Relaxed surfaces of YRh2Ge2 (I4/mmm)

Miller indices refer to the conventional cell with roughly a = 4.1 Å, c = 10.2 Å. A slab's termination, or an adsorbate's site, needn't be the most stable one. Unless it was free, the lattice is the bulk crystal's, which may come from another functional.

A (001) slab with Ge2Rh2 beyond the crystal's formula (6 Ge, 6 Rh and 2 Y atoms), relaxed in PBEsol:
14
Lattice="4.0779 0 0 0 4.0779 0 0 0 28.2105" pbc="T T F"
Ge 0 0 7.729
Rh 2.039 0 9.022
Rh 0 2.039 9.022
Ge 2.039 2.039 10.274
Y 0 0 11.581
Ge 2.039 2.039 12.776
Rh 2.039 0 14.105
Rh 0 2.039 14.105
Ge 0 0 15.435
Y 2.039 2.039 16.629
Ge 0 0 17.937
Rh 2.039 0 19.189
Rh 0 2.039 19.189
Ge 2.039 2.039 20.481

A (001) slab with Y beyond the crystal's formula (4 Ge, 4 Rh and 3 Y atoms), relaxed in PBEsol:
11
Lattice="4.0779 0 0 0 4.0779 0 0 0 25.5691" pbc="T T F"
Y 0 0 8.083
Ge 2.039 2.039 8.726
Rh 2.039 0 10.176
Rh 0 2.039 10.176
Ge 0 0 11.567
Y 2.039 2.039 12.785
Ge 0 0 14.002
Rh 2.039 0 15.393
Rh 0 2.039 15.393
Ge 2.039 2.039 16.843
Y 0 0 17.487

A (001) slab (12 Ge, 12 Rh and 6 Y atoms), relaxed in PBEsol:
30
Lattice="4.0779 0 0 0 8.1559 0 0 0 30.7037" pbc="T T F"
Y 0 8.149 8.193
Ge 2.039 2.094 8.828
Ge 2.039 6.042 8.81
Rh 0 2.025 10.223
Rh 2.039 4.073 10.238
Rh 0 6.113 10.209
Rh 2.039 8.142 10.244
Ge 0 4.074 11.523
Ge 0 8.14 11.553
Y 2.039 2.021 12.812
Y 2.039 6.124 12.826
Ge 0 4.08 14.018
Ge 0 8.152 14.029
Rh 0 2.038 15.344
Rh 2.039 4.078 15.342
Rh 2.039 0.001 15.36
Rh 0 6.117 15.361
Ge 2.039 2.042 16.674
Ge 2.039 6.115 16.685
Y 0 0.018 17.892
Y 0 4.071 17.878
Ge 2.039 2.054 19.151
Ge 2.039 6.121 19.181
Rh 2.039 0.014 20.481
Rh 0 2.053 20.46
Rh 2.039 4.082 20.495
Rh 0 6.122 20.465
Ge 0 4.153 21.894
Ge 0 8.101 21.876
Y 2.039 2.046 22.511

A (001) slab with Ge2Y2 beyond the crystal's formula (10 Ge, 8 Rh and 6 Y atoms), relaxed in PBEsol:
24
Lattice="5.7671 0 0 0 5.7671 0 0 0 28.0623" pbc="T T F"
Ge 0 0 7.768
Y 2.884 0 9.049
Y 0 2.884 9.049
Ge 2.884 2.884 9.958
Ge 0 0 10.171
Rh 1.469 1.469 11.469
Rh 4.299 1.469 11.469
Rh 1.469 4.299 11.469
Rh 4.299 4.299 11.469
Ge 2.884 0 12.775
Ge 0 2.884 12.775
Y 0 0 14.031
Y 2.884 2.884 14.031
Ge 2.884 0 15.287
Ge 0 2.884 15.287
Rh 1.469 1.469 16.593
Rh 4.299 1.469 16.593
Rh 1.469 4.299 16.593
Rh 4.299 4.299 16.593
Ge 0 0 17.892
Ge 2.884 2.884 18.105
Y 2.884 0 19.014
Y 0 2.884 19.014
Ge 0 0 20.294

A (001) slab (12 Ge, 12 Rh and 6 Y atoms), relaxed in PBEsol:
30
Lattice="5.7671 0 0 0 5.7671 0 0 0 30.7037" pbc="T T F"
Y 0 0 8.224
Ge 2.884 0 8.824
Ge 0 2.884 8.818
Rh 1.464 1.467 10.219
Rh 4.303 1.467 10.219
Rh 1.464 4.3 10.219
Rh 4.303 4.3 10.219
Ge 0 0 11.483
Ge 2.884 2.884 11.602
Y 2.884 0 12.809
Y 0 2.884 12.842
Ge 0 0 13.986
Ge 2.884 2.884 14.058
Rh 1.442 1.422 15.352
Rh 4.325 1.422 15.352
Rh 1.442 4.346 15.352
Rh 4.325 4.346 15.352
Ge 0 2.884 16.646
Ge 2.884 0 16.718
Y 0 0 17.895
Y 2.884 2.884 17.861
Ge 0 2.884 19.102
Ge 2.884 0 19.221
Rh 1.42 1.467 20.485
Rh 4.347 1.467 20.485
Rh 1.42 4.3 20.485
Rh 4.347 4.3 20.485
Ge 0 0 21.88
Ge 2.884 2.884 21.886
Y 2.884 0 22.479

A (001) slab with Ge4Rh2 beyond the crystal's formula (6 Ge, 4 Rh and 1 Y atoms), relaxed in PBEsol:
11
Lattice="4.0779 0 0 0 4.0779 0 0 0 25.5691" pbc="T T F"
Ge 0 0 8.282
Ge 2.039 2.039 8.713
Rh 2.039 0 10.214
Rh 0 2.039 10.214
Ge 0 0 11.544
Y 2.039 2.039 12.785
Ge 0 0 14.025
Rh 2.039 0 15.356
Rh 0 2.039 15.356
Ge 2.039 2.039 16.856
Ge 0 0 17.287
